Relaxed point defects in CdTiO3 (Pna21)

Each is one defect in a periodic cell, named by the atoms that it adds and removes. Nearby atoms may have rearranged, and its site needn't be the most stable one. Unless it was free, the lattice is the bulk crystal's, which may come from another functional.

One O vacancy (Cd16O47Ti16, charge +2), loosely relaxed in r2SCAN:
79
Lattice="0 -10.6047 0 5.4278 -5.3024 7.6695 -5.4278 -5.3024 7.6695" pbc="T T T"
Ti 0.001 -7.946 0.087
Ti -0.028 -2.643 0.069
Cd 0.165 -5.313 1.942
O -0.171 -3.101 1.92
Cd 0.232 -10.648 1.971
O -0.081 -8.385 1.986
O -1.103 -6.412 3.45
O 1.593 -12.223 3.472
O -1.126 -11.666 3.512
Ti 0.033 -13.246 3.88
Ti -2.746 -10.698 3.9
Ti 2.727 -10.608 3.903
Ti -0.22 -8.088 3.948
Ti -2.707 -5.293 3.91
O 1.041 -4.386 4.12
O 1.037 -9.555 4.156
O -1.651 -3.721 4.18
O -1.739 -8.993 4.288
O 0.178 -12.845 5.732
O 2.865 -11.061 5.748
O 0.264 -7.452 5.667
O -2.569 -5.787 5.738
O 2.881 -5.763 5.724
Cd -2.896 -13.327 5.829
O -2.581 -11.097 5.761
Cd -0.183 -10.621 5.838
Cd 2.524 -7.992 5.818
Cd -0.213 -5.263 5.818
Cd 2.506 -13.253 5.912
Cd -3.002 -7.988 5.893
O -4.261 -14.808 7.32
O 1.168 -14.831 7.309
O -1.554 -14.344 7.321
O -4.287 -9.525 7.321
O 1.147 -9.514 7.299
O -1.565 -9.03 7.324
O 3.853 -9.023 7.324
O 3.887 -14.319 7.365
Ti -2.715 -15.897 7.73
Ti -0.001 -13.267 7.732
Ti -2.73 -10.595 7.737
Ti 2.697 -10.578 7.74
Ti 2.698 -15.905 7.759
Ti 0 -7.98 7.758
O 1.636 -12.191 8.002
O -1.051 -11.652 8.001
O 4.365 -11.657 8.005
O -3.794 -6.894 8.009
O -1.055 -6.366 7.987
O 4.375 -6.336 8.026
O -3.77 -12.193 8.128
O 1.651 -6.89 8.051
Cd 0.196 -15.957 9.606
O -2.85 -15.45 9.581
O 2.579 -15.418 9.615
O -0.129 -13.739 9.577
Cd -2.442 -13.234 9.589
Cd 2.886 -13.182 9.596
O 2.564 -10.152 9.585
O -2.897 -10.136 9.623
O -0.16 -8.447 9.593
Cd -2.484 -7.877 9.588
Cd 2.946 -7.934 9.608
Cd 0.19 -10.69 9.671
O 1.609 -17.51 11.124
O -1.121 -16.987 11.141
O 1.521 -12.168 11.122
O -1.361 -11.776 11.064
Ti 0.055 -18.511 11.589
Ti 0.024 -13.288 11.566
Ti -2.592 -10.396 11.604
O -1.688 -14.301 11.846
O 1.032 -14.881 11.858
O 1.038 -9.571 11.855
O -1.636 -8.922 11.94
O 0.212 -18.074 13.429
O 0.115 -12.785 13.404
Cd -0.23 -15.854 13.497
Cd -0.178 -10.566 13.536

One Cd vacancy (Cd15O48Ti16, charge -2), loosely relaxed in r2SCAN:
79
Lattice="0 -10.6047 0 5.4278 -5.3024 7.6695 -5.4278 -5.3024 7.6695" pbc="T T T"
Ti -0.012 -7.866 0.101
Ti 0.012 -2.716 0.143
O -0.158 -8.434 1.925
O -0.158 -3.079 1.939
Cd 0.2 -10.658 1.985
O 1.579 -12.205 3.475
O -1.15 -11.691 3.486
O 1.636 -6.925 3.531
O -1.18 -6.428 3.516
Ti 0.034 -7.849 3.848
Ti 0.052 -2.698 3.849
Ti -2.671 -10.599 3.927
Ti 2.706 -10.588 3.916
Ti -2.648 -5.31 3.878
Ti 2.681 -5.289 3.856
O 1.054 -9.576 4.174
O -1.644 -9.025 4.213
O -1.643 -3.719 4.218
O 1.096 -4.237 4.268
O 0.154 -7.472 5.746
Cd -2.93 -13.306 5.81
Cd 2.504 -13.309 5.823
O 0.147 -12.776 5.753
O -2.579 -11.09 5.76
O 2.849 -11.085 5.751
Cd -0.234 -10.55 5.791
Cd -2.925 -8.008 5.806
Cd 2.496 -7.992 5.807
O -2.567 -5.786 5.758
O 2.875 -5.777 5.755
Cd -0.219 -5.252 5.838
O -4.287 -14.836 7.302
O 1.152 -14.82 7.311
O -1.569 -14.344 7.307
O 3.875 -14.346 7.318
O -4.262 -9.507 7.266
O 1.149 -9.526 7.29
O -1.567 -9.038 7.31
O 3.862 -9.036 7.311
Ti -2.762 -15.89 7.724
Ti 2.728 -15.902 7.721
Ti -0.015 -13.244 7.721
Ti -0.015 -7.971 7.722
Ti -2.788 -10.597 7.806
Ti 2.735 -10.6 7.757
O -3.752 -12.237 8.015
O -1.078 -11.66 8.032
O 4.31 -11.696 7.957
O 1.648 -6.906 8.03
O -1.064 -6.356 8.034
O 4.37 -6.36 8.024
O 1.628 -12.19 8.057
O -3.779 -6.913 8.051
Cd 0.229 -15.961 9.647
O -2.877 -15.427 9.586
O 2.569 -15.435 9.584
O -0.167 -13.741 9.584
Cd -2.479 -13.2 9.643
Cd 2.935 -13.215 9.631
Cd 0.203 -10.66 9.647
O -2.779 -10.111 9.603
O 2.537 -10.118 9.594
O -0.141 -8.439 9.585
Cd -2.455 -7.874 9.644
Cd 2.94 -7.892 9.641
O 1.577 -17.499 11.14
O -1.151 -16.995 11.133
O 1.581 -12.19 11.131
O -1.141 -11.693 11.145
Ti 0.034 -18.561 11.576
Ti 0.029 -13.224 11.587
O 1.055 -14.869 11.846
O -1.649 -14.323 11.883
O 1.062 -9.563 11.869
O -1.64 -9.011 11.879
O 0.166 -18.07 13.423
O 0.164 -12.779 13.416
Cd -0.225 -15.846 13.462
Cd -0.228 -10.556 13.483

One Ti vacancy (Cd16O48Ti15, charge -4), loosely relaxed in r2SCAN:
79
Lattice="0 -10.6047 0 5.4278 -5.3024 7.6695 -5.4278 -5.3024 7.6695" pbc="T T T"
Ti -0.006 -8.009 0.074
Ti 0.031 -2.649 0.079
Cd 0.441 -10.688 1.724
O -0.207 -3.165 1.941
O -0.171 -8.479 1.959
Cd 0.233 -5.366 1.955
O -1.086 -11.63 3.421
O 1.597 -6.912 3.441
O -1.136 -6.401 3.408
O 1.602 -12.234 3.49
Ti 0.04 -13.275 3.892
Ti -2.626 -10.615 3.92
Ti 2.69 -10.562 3.851
Ti 0.038 -7.931 3.898
Ti -2.668 -5.296 3.871
Ti 2.736 -5.29 3.898
O 1.026 -4.294 4.229
O -1.66 -3.656 4.196
O 1.059 -9.532 4.305
O -1.678 -8.992 4.255
O -2.582 -5.795 5.594
O 0.201 -12.752 5.739
O 0.139 -7.43 5.74
O 2.893 -5.779 5.748
Cd 2.493 -13.298 5.786
O -2.548 -11.157 5.751
O 2.865 -11.117 5.8
Cd -0.226 -10.553 5.842
Cd 2.489 -8.004 5.831
Cd -3.018 -13.451 5.876
Cd -2.907 -7.9 5.93
Cd -0.466 -5.24 6.057
O 1.12 -14.859 7.325
O -4.447 -14.751 7.287
O -1.526 -14.148 7.294
O -4.305 -9.586 7.265
O 1.15 -9.537 7.29
O 3.848 -9.052 7.296
O -1.571 -9.05 7.299
O 3.757 -14.283 7.36
Ti 2.698 -15.886 7.735
Ti -0.036 -13.248 7.714
Ti -2.734 -10.579 7.748
Ti 2.731 -10.611 7.7
Ti 0.016 -7.944 7.755
O 1.719 -6.946 8.004
O 4.36 -6.339 7.993
O -3.813 -12.169 8.076
O 1.636 -12.188 8.066
O -1.069 -11.606 8.064
O 4.338 -11.641 8.073
O -3.858 -7.074 8.079
O -0.918 -6.436 8.103
Cd -2.486 -13.27 9.521
O 2.532 -15.447 9.592
O -0.171 -13.729 9.612
Cd 2.944 -13.205 9.62
Cd 0.262 -10.684 9.641
O -2.88 -10.063 9.588
O 2.545 -10.098 9.573
O -0.129 -8.482 9.615
Cd 2.954 -7.903 9.642
Cd -2.401 -7.742 9.555
Cd 0.186 -15.926 9.658
O -2.88 -15.379 9.789
O 1.59 -17.498 11.145
O 1.547 -12.176 11.091
O -1.16 -11.686 11.138
O -1.131 -17.006 11.162
Ti 0.038 -18.531 11.567
Ti 0.038 -13.276 11.557
O 1.076 -14.873 11.836
O 1.055 -9.541 11.879
O -1.653 -9.022 11.882
O -1.601 -14.33 11.962
O 0.117 -18.044 13.42
Cd -0.264 -15.837 13.448
O 0.181 -12.792 13.407
Cd -0.162 -10.597 13.472

One Ti vacancy (Cd16O48Ti15, charge -3, atomic moments summing to 0.9 μB), loosely relaxed in r2SCAN:
79
Lattice="0 -10.6047 0 5.4278 -5.3024 7.6695 -5.4278 -5.3024 7.6695" pbc="T T T"
Ti -0.003 -7.99 0.064
Ti 0.015 -2.664 0.073
Cd 0.454 -10.682 1.693
O -0.205 -3.165 1.937
O -0.168 -8.488 1.953
Cd 0.241 -5.367 1.954
O -1.088 -11.631 3.421
O 1.596 -6.912 3.441
O -1.134 -6.405 3.398
O 1.609 -12.232 3.493
Ti 0.043 -13.273 3.892
Ti -2.618 -10.615 3.918
Ti 2.687 -10.573 3.884
Ti 0.037 -7.928 3.896
Ti -2.669 -5.294 3.858
Ti 2.735 -5.288 3.895
O 1.024 -4.292 4.226
O -1.659 -3.663 4.183
O 1.065 -9.524 4.312
O -1.673 -8.99 4.256
O -2.565 -5.806 5.596
O 0.201 -12.755 5.74
O 0.14 -7.422 5.743
Cd 2.497 -13.305 5.774
O -2.548 -11.152 5.752
O 2.86 -11.121 5.81
Cd -0.227 -10.556 5.828
Cd 2.496 -7.993 5.826
O 2.895 -5.776 5.751
Cd -3.01 -13.439 5.869
Cd -2.916 -7.91 5.917
Cd -0.481 -5.249 6.089
O 1.123 -14.853 7.313
O -4.45 -14.749 7.277
O -1.529 -14.163 7.287
O -4.292 -9.566 7.263
O 1.147 -9.527 7.293
O -1.565 -9.051 7.301
O 3.846 -9.06 7.292
O 3.76 -14.29 7.361
Ti 2.699 -15.882 7.734
Ti -0.031 -13.251 7.715
Ti -2.729 -10.584 7.748
Ti 2.726 -10.616 7.703
Ti 0.013 -7.947 7.76
O 1.715 -6.943 8.005
O 4.356 -6.35 8.005
O -3.816 -12.166 8.079
O 1.626 -12.19 8.072
O -1.069 -11.617 8.062
O 4.33 -11.639 8.077
O -3.866 -7.055 8.085
O -0.926 -6.436 8.119
Cd -2.484 -13.26 9.525
O 2.526 -15.445 9.588
O -0.171 -13.729 9.607
Cd 2.944 -13.215 9.63
O -2.873 -10.063 9.586
O 2.542 -10.096 9.579
O -0.121 -8.489 9.617
Cd 2.952 -7.889 9.648
Cd -2.4 -7.746 9.559
Cd 0.193 -15.93 9.668
Cd 0.247 -10.69 9.652
O -2.894 -15.374 9.798
O 1.551 -12.169 11.094
O -1.165 -11.691 11.136
O 1.588 -17.497 11.153
O -1.136 -17.005 11.16
Ti 0.036 -18.532 11.563
Ti 0.04 -13.274 11.561
O 1.071 -14.868 11.833
O 1.069 -9.538 11.886
O -1.647 -9.025 11.876
O -1.605 -14.332 11.954
O 0.113 -18.044 13.421
O 0.173 -12.788 13.411
Cd -0.25 -15.838 13.45
Cd -0.168 -10.6 13.453

One interstitial O atom (Cd16O49Ti16, charge -2), loosely relaxed in r2SCAN:
81
Lattice="0 -10.6047 0 5.4278 -5.3024 7.6695 -5.4278 -5.3024 7.6695" pbc="T T T"
Ti 0.048 -7.974 0.292
O -0.727 -8.814 1.94
Cd 0.169 -5.268 1.925
Cd 0.32 -10.768 1.955
O 0.986 -7.464 1.959
O -0.174 -3.083 1.979
O 1.632 -12.179 3.489
O -1.106 -11.645 3.513
O -1.095 -6.324 3.519
Ti 0.03 -7.969 3.598
Ti -2.648 -10.554 3.853
Ti -2.692 -5.283 3.866
Ti 2.73 -5.341 3.865
Ti 0.021 -2.664 3.853
O 1.084 -9.522 4.113
O 1.6 -6.799 4.095
O -1.684 -8.96 4.17
O -1.619 -3.696 4.241
O 1.105 -4.161 4.271
Cd 2.58 -13.267 5.729
Cd -2.953 -13.241 5.729
Cd -0.153 -10.488 5.705
Cd -0.141 -5.395 5.698
O 0.154 -12.72 5.794
O -2.392 -10.952 5.755
O 2.848 -11.03 5.779
Cd -2.826 -7.969 5.806
Cd 2.481 -7.948 5.834
O -0.079 -7.622 5.822
O -2.578 -5.731 5.805
O 3.042 -5.682 5.855
O 1.032 -14.856 7.303
O -1.648 -14.263 7.356
O 3.703 -14.25 7.382
O 1.057 -9.577 7.353
O -4.375 -9.501 7.367
O 3.786 -8.989 7.355
O -4.38 -14.85 7.458
O -3.827 -12.128 7.502
O -1.717 -8.979 7.504
Ti 0.046 -13.278 7.612
Ti -2.653 -15.858 7.713
Ti 2.804 -15.861 7.681
Ti -2.678 -10.652 7.656
Ti 2.745 -10.582 7.709
Ti 0.007 -7.964 7.655
Ti -5.382 -7.94 7.657
O 1.587 -6.924 7.95
O 1.571 -12.162 8.05
O -1.137 -11.675 8.13
O 4.307 -11.638 8.059
O -3.833 -6.876 8.099
O 4.277 -6.367 8.131
O -1.123 -6.328 8.053
Cd 0.187 -15.989 9.593
O 2.384 -15.551 9.642
O -2.78 -15.414 9.623
Cd 2.679 -13.289 9.607
Cd -2.332 -13.136 9.61
Cd 0.214 -10.609 9.628
O -2.981 -10.283 9.645
O 2.558 -10.095 9.623
O -0.142 -8.385 9.632
Cd -2.482 -7.985 9.614
Cd 2.892 -7.834 9.612
O -0.072 -13.735 9.654
O -1.087 -16.921 11.195
O 1.608 -12.175 11.217
O -1.116 -11.677 11.152
O 1.638 -17.537 11.314
Ti -2.663 -15.861 11.515
Ti -0.004 -18.55 11.582
Ti 0.033 -13.301 11.565
O -1.664 -9.002 11.785
O -1.628 -14.277 11.908
O 1.092 -9.565 11.886
O 1.074 -14.839 11.991
O -0.054 -18.218 13.428
Cd -0.16 -15.987 13.525
O 0.157 -12.723 13.479
Cd -0.16 -10.486 13.475

One interstitial O atom (Cd16O49Ti16, charge -1, atomic moments summing to 0.9 μB), loosely relaxed in r2SCAN:
81
Lattice="0 -10.6047 0 5.4278 -5.3024 7.6695 -5.4278 -5.3024 7.6695" pbc="T T T"
Ti 0.038 -7.967 0.138
O 0.859 -7.612 1.939
Cd 0.139 -5.288 1.922
Cd 0.334 -10.801 1.952
O -0.65 -8.81 1.974
O -0.172 -3.086 1.981
O 1.637 -12.19 3.494
O -1.1 -11.639 3.527
O -1.091 -6.336 3.514
Ti 0.004 -7.97 3.737
Ti -2.65 -10.563 3.854
Ti -2.699 -5.276 3.874
Ti 2.727 -5.335 3.863
Ti 0.03 -2.669 3.856
O 1.643 -6.836 4.011
O 1.085 -9.53 4.148
O -1.663 -8.951 4.215
O -1.618 -3.696 4.23
O 1.102 -4.18 4.279
Cd 2.555 -13.269 5.717
Cd -2.932 -13.229 5.722
Cd -0.152 -10.522 5.733
Cd -0.174 -5.341 5.733
O 0.143 -12.742 5.8
O -2.417 -10.951 5.756
O 2.856 -11.037 5.781
Cd -2.864 -7.97 5.82
Cd 2.504 -7.944 5.828
O -0.023 -7.578 5.813
O -2.573 -5.736 5.8
O 3.015 -5.681 5.854
O 1.032 -14.847 7.331
O -4.402 -14.867 7.435
O -1.657 -14.27 7.355
O 3.714 -14.241 7.37
O 1.057 -9.553 7.351
O -4.384 -9.516 7.364
O 3.782 -8.994 7.361
O -1.709 -8.98 7.496
Ti 0.044 -13.275 7.635
O -3.8 -12.152 7.558
Ti -2.654 -15.857 7.716
Ti 2.806 -15.862 7.687
Ti -2.677 -10.644 7.659
Ti 2.739 -10.578 7.699
Ti 0.016 -7.951 7.675
Ti -5.382 -7.949 7.66
O 1.557 -12.155 8.048
O 1.576 -6.898 7.99
O -1.148 -11.669 8.138
O 4.294 -11.654 8.069
O -3.833 -6.888 8.092
O 4.273 -6.361 8.125
O -1.126 -6.327 8.056
Cd 0.221 -15.985 9.595
O 2.45 -15.472 9.646
O -2.799 -15.409 9.624
Cd 2.733 -13.219 9.599
Cd -2.375 -13.125 9.604
Cd 0.224 -10.621 9.621
O -3.017 -10.304 9.643
O 2.559 -10.102 9.623
O -0.139 -8.392 9.636
Cd -2.487 -7.987 9.61
Cd 2.907 -7.848 9.609
O -0.095 -13.736 9.651
O -1.076 -16.915 11.194
O 1.609 -12.17 11.214
O -1.112 -11.662 11.157
O 1.642 -17.515 11.278
Ti -2.663 -15.858 11.518
Ti 0.037 -13.297 11.543
Ti -0.006 -18.545 11.555
O -1.653 -8.988 11.78
O -1.624 -14.279 11.9
O 1.098 -9.542 11.89
O 1.084 -14.831 11.964
O -0.016 -18.187 13.441
Cd -0.16 -10.525 13.442
Cd -0.18 -15.948 13.486
O 0.152 -12.746 13.478

One interstitial Cd atom (Cd17O48Ti16, charge +2), relaxed in r2SCAN:
81
Lattice="0 -10.6047 0 5.4278 -5.3024 7.6695 -5.4278 -5.3024 7.6695" pbc="T T T"
Cd 0.002 -10.754 1.937
Cd 0.295 -5.347 1.936
O -0.406 -8.43 1.959
O -0.143 -3.095 1.958
O 1.677 -12.197 3.514
O 1.711 -6.886 3.47
O -1.064 -11.653 3.603
O -1.001 -6.283 3.565
Ti -2.71 -5.294 3.855
Ti 2.691 -5.254 3.945
Ti -0.038 -2.664 3.851
Ti -0.159 -7.906 3.97
O 1.157 -9.532 4.1
O 1.147 -4.231 4.223
O -1.587 -9.016 4.314
O -1.553 -3.685 4.276
Cd -0.172 -10.535 5.733
Cd 2.503 -8.03 5.72
Cd -2.925 -13.334 5.838
Cd 2.509 -13.272 5.754
O 0.245 -12.778 5.758
O -2.588 -11.086 5.784
O 2.912 -11.033 5.772
Cd -2.924 -7.962 5.79
O 0.204 -7.484 5.778
O 2.851 -5.782 5.786
O -2.52 -5.725 5.812
Cd -0.198 -5.233 5.786
O 1.139 -14.837 7.342
O 3.832 -14.312 7.266
O -4.3 -9.533 7.35
O 1.159 -9.512 7.318
O -1.603 -8.958 7.334
O 3.859 -8.982 7.319
O -1.544 -14.251 7.39
O -4.291 -14.834 7.474
Ti 0.042 -13.249 7.59
Ti 5.279 -13.198 7.58
Ti -2.73 -10.55 7.59
Ti 2.726 -10.604 7.669
Ti -0.001 -7.951 7.699
Ti 5.401 -7.954 7.678
Ti -2.68 -5.379 7.67
Ti 2.659 -5.361 7.687
O -0.902 -11.5 7.881
O 1.714 -12.165 8.009
O 4.404 -11.596 8.015
O 4.333 -6.366 7.979
O -0.997 -6.341 7.963
O -3.747 -12.183 8.109
O -3.788 -6.871 8.085
O 1.643 -6.899 8.054
Cd 0.108 -15.851 9.604
O -2.506 -15.634 9.626
O 2.59 -15.489 9.616
Cd -3.715 -13.931 9.62
O 0.043 -13.603 9.632
Cd 2.79 -13.267 9.61
Cd -1.839 -12.381 9.604
Cd 0.375 -10.558 9.605
O -2.763 -10.155 9.621
O 2.635 -10.126 9.622
O -0.139 -8.382 9.619
Cd -2.511 -7.945 9.607
Cd 2.927 -7.925 9.596
O 1.674 -17.52 11.184
O -0.97 -16.937 11.282
O 1.749 -12.179 11.252
O -0.88 -11.504 11.342
Ti -2.681 -15.992 11.538
Ti 2.655 -15.969 11.514
Ti -0.007 -7.96 11.513
Ti 0.033 -13.258 11.611
O 1.16 -14.832 11.896
O -1.53 -14.258 11.877
O 1.176 -9.509 11.923
O -1.584 -8.964 11.907
Cd -0.191 -15.837 13.43
O 0.208 -18.086 13.458
O 0.241 -12.772 13.485
Cd -0.176 -10.533 13.477

One interstitial Ti atom (Cd16O48Ti17, charge +4), loosely relaxed in r2SCAN:
81
Lattice="0 -10.6047 0 5.4278 -5.3024 7.6695 -5.4278 -5.3024 7.6695" pbc="T T T"
Ti -0.01 -7.888 0.031
Ti -0.009 -2.674 0.029
Cd 0.071 -10.604 1.932
O -0.133 -8.37 1.911
Cd 0.223 -5.347 1.92
O -0.142 -3.133 1.952
O -1.134 -6.372 3.436
O 1.64 -12.197 3.531
O -1.035 -11.688 3.569
O 1.568 -6.847 3.571
Ti -2.654 -5.292 3.762
Ti 0.065 -2.668 3.829
Ti 0.014 -7.876 3.884
Ti 2.728 -5.236 3.862
Ti -2.542 -10.559 3.96
Ti 2.58 -10.546 4.048
O -1.582 -8.993 4.233
O 1.047 -9.523 4.275
O 1.11 -4.228 4.251
O -1.617 -3.778 4.259
Cd 2.525 -13.314 5.749
O -2.617 -5.905 5.662
Cd -2.84 -13.239 5.822
O 0.115 -12.847 5.816
O 2.855 -11.095 5.8
O -2.469 -11.023 5.813
Cd -0.175 -10.607 5.83
Cd -2.947 -8.113 5.771
Cd 2.528 -7.926 5.771
O 0.111 -7.43 5.796
O 2.877 -5.721 5.768
Cd -0.209 -5.217 5.823
O -4.411 -14.839 7.167
O 3.797 -14.285 7.325
O -4.326 -9.547 7.326
O 1.071 -9.545 7.34
O 3.799 -9.028 7.324
Ti -3.003 -5.384 7.345
O 1.106 -14.869 7.415
O -1.621 -8.976 7.412
O -1.685 -14.457 7.471
Ti 2.78 -15.831 7.643
Ti 0.082 -13.222 7.663
Ti 2.757 -10.574 7.727
Ti -2.686 -10.529 7.71
Ti 0.071 -7.994 7.682
O -3.853 -12.186 7.927
O 1.652 -6.931 8.015
O 4.349 -6.394 7.985
O 1.581 -12.199 8.064
O -1.141 -11.721 8.107
O 4.295 -11.644 8.051
O -3.845 -6.898 8.066
O -1.186 -6.23 8.14
Ti -1.382 -15.393 9.332
O 2.82 -15.471 9.625
O -3.132 -15.225 9.608
O -0.231 -13.936 9.61
Cd 2.938 -13.229 9.605
Cd -2.582 -12.904 9.622
Cd 0.181 -10.631 9.614
O -2.904 -10.161 9.613
O 2.531 -10.107 9.595
O -0.103 -8.34 9.623
Cd -2.453 -7.894 9.624
Cd 3.027 -7.904 9.605
Cd 0.862 -16.407 9.783
O -1.153 -16.64 10.788
O 1.554 -12.222 11.077
O -1.133 -11.692 11.161
O 1.757 -17.641 11.319
Ti 0.052 -13.264 11.557
Ti 0.123 -8.095 11.592
O 1.149 -14.892 11.832
O -1.628 -8.966 11.802
O -1.666 -14.321 11.873
O 1.06 -9.623 11.883
O 0.05 -18.044 13.377
Cd -0.181 -15.836 13.4
O 0.159 -12.856 13.417
Cd -0.287 -10.644 13.374

O in place of one Cd atom (Cd15O49Ti16, charge +2), loosely relaxed in r2SCAN:
80
Lattice="0 -10.6047 0 5.4278 -5.3024 7.6695 -5.4278 -5.3024 7.6695" pbc="T T T"
Ti 0.036 -7.922 0.09
O -0.086 -8.412 1.929
Cd 0.193 -10.69 1.96
O -0.303 -4.115 2.104
O -0.156 -5.385 2.178
O -0.894 -5.988 3.167
O 1.51 -12.236 3.415
O -1.156 -11.795 3.419
O 1.685 -6.953 3.578
Ti -2.713 -10.581 3.895
Ti 2.762 -10.611 3.904
Ti 0.157 -8.057 3.872
Ti 2.657 -5.286 3.863
Ti 0.012 -13.208 4.095
O -1.618 -8.941 4.073
O 1.059 -9.611 4.215
O 1.123 -4.213 4.327
O -1.664 -3.663 4.308
O 2.838 -11.12 5.734
O -2.502 -11.022 5.733
Cd -2.831 -8.015 5.744
O 0.084 -7.461 5.686
O -2.526 -5.8 5.697
Cd 2.567 -13.337 5.846
O 0.163 -12.706 5.816
Cd 2.524 -7.984 5.81
O 2.912 -5.782 5.787
Cd -2.932 -13.225 5.873
Cd -0.26 -10.496 5.873
Cd -0.212 -5.251 5.877
O -4.279 -14.841 7.264
O 1.181 -14.783 7.327
O -1.548 -14.343 7.34
O -4.254 -9.479 7.266
O 1.176 -9.476 7.26
O 3.922 -9.079 7.301
O -1.567 -9.043 7.338
O 3.914 -14.395 7.364
Ti -2.758 -15.898 7.745
Ti 2.706 -15.904 7.708
Ti 2.678 -10.59 7.734
Ti -0.027 -7.937 7.721
Ti -0.035 -13.241 7.768
Ti -2.79 -10.561 7.797
O -3.765 -12.218 7.962
O 4.259 -11.733 7.999
O 1.586 -6.868 7.995
O -1.101 -6.357 8.017
O 1.606 -12.151 8.089
O -1.098 -11.689 8.067
O -3.83 -6.915 8.055
O 4.317 -6.552 8.177
Cd 0.24 -15.984 9.6
O 2.57 -15.466 9.587
O -2.893 -15.424 9.582
O -0.125 -13.764 9.616
Cd -2.508 -13.185 9.62
Cd 2.948 -13.248 9.589
Cd 0.17 -10.611 9.606
O -2.804 -10.144 9.626
O 2.525 -10.048 9.596
O -0.141 -8.404 9.584
Cd -2.499 -7.907 9.627
Cd 2.885 -7.825 9.625
O -1.165 -16.986 11.097
O 1.685 -12.172 11.144
O 1.546 -17.444 11.165
O -1.076 -11.693 11.162
Ti 0.055 -13.208 11.448
Ti -0.03 -18.484 11.557
Ti 2.602 -10.452 11.601
O 1.112 -14.819 11.898
O -1.619 -14.35 11.886
O 1.058 -9.524 11.861
O -1.613 -9.022 11.868
O 0.124 -18.07 13.416
O 0.168 -12.694 13.391
Cd -0.281 -10.462 13.435
Cd -0.211 -15.857 13.465
Ti 0.029 -13.216 15.116

O in place of one Cd atom (Cd15O49Ti16, charge -2), loosely relaxed in r2SCAN:
80
Lattice="0 -10.6047 0 5.4278 -5.3024 7.6695 -5.4278 -5.3024 7.6695" pbc="T T T"
Ti -0.011 -7.872 0.129
Ti 0.035 -2.719 0.121
Cd 0.256 -10.714 1.921
O -0.062 -8.507 1.908
O -0.142 -3.029 1.928
O 1.607 -12.156 3.439
O -1.398 -6.823 3.391
O -0.773 -5.517 3.384
O -1.1 -11.619 3.47
O 1.628 -6.923 3.533
Ti -2.624 -5.262 3.847
Ti 2.661 -5.284 3.801
Ti 0.006 -13.264 3.854
Ti -2.66 -10.603 3.901
Ti 0.133 -8.047 3.874
O 1.098 -9.601 4.203
O -1.711 -3.492 4.207
O -1.59 -9.072 4.258
O 1.18 -4.117 4.3
O 2.908 -11.098 5.723
O 0.167 -7.469 5.709
O -2.494 -5.771 5.69
Cd -2.964 -13.28 5.833
Cd 2.521 -13.312 5.792
O 0.146 -12.744 5.754
O -2.597 -11.076 5.76
Cd -0.252 -10.552 5.819
Cd -2.907 -7.993 5.782
Cd 2.548 -7.986 5.796
O 2.855 -5.762 5.755
Cd -0.147 -5.25 5.802
O 1.169 -9.509 7.242
O -4.271 -14.854 7.254
O 1.153 -14.808 7.32
O -1.555 -14.34 7.282
O 3.869 -14.346 7.322
O -4.26 -9.503 7.254
O -1.565 -9.034 7.31
O 3.882 -9.047 7.296
Ti -2.729 -15.871 7.691
Ti -0.011 -13.242 7.682
Ti 2.747 -10.586 7.74
Ti 0.004 -7.965 7.712
Ti 2.759 -5.319 7.679
Ti -2.784 -10.599 7.775
O -3.752 -12.236 8.005
O 1.606 -12.163 7.995
O -1.1 -11.656 8.034
O 4.295 -11.728 7.991
O -3.757 -6.908 8.007
O 1.656 -6.91 8.021
O -1.044 -6.358 7.999
O 4.368 -6.365 7.99
O -2.841 -15.422 9.545
Cd 2.825 -13.26 9.513
Cd 0.257 -15.947 9.601
O 2.576 -15.442 9.582
O -0.152 -13.726 9.567
Cd -2.465 -13.196 9.637
Cd 0.195 -10.665 9.63
O -2.802 -10.102 9.596
O 2.5 -10.104 9.551
O -0.126 -8.441 9.567
Cd -2.453 -7.879 9.616
Cd 2.94 -7.889 9.647
O 1.579 -17.459 11.124
O -1.111 -16.983 11.092
O 1.513 -12.126 11.089
O -1.167 -11.671 11.15
Ti 0.052 -18.562 11.571
Ti -2.647 -15.942 11.554
Ti 0.043 -13.209 11.562
O 1.091 -14.82 11.848
O -1.64 -14.313 11.854
O 1.128 -9.523 11.859
O -1.579 -9.018 11.864
O 0.153 -18.063 13.415
Cd -0.191 -15.84 13.443
O 0.164 -12.765 13.407
Cd -0.223 -10.545 13.428
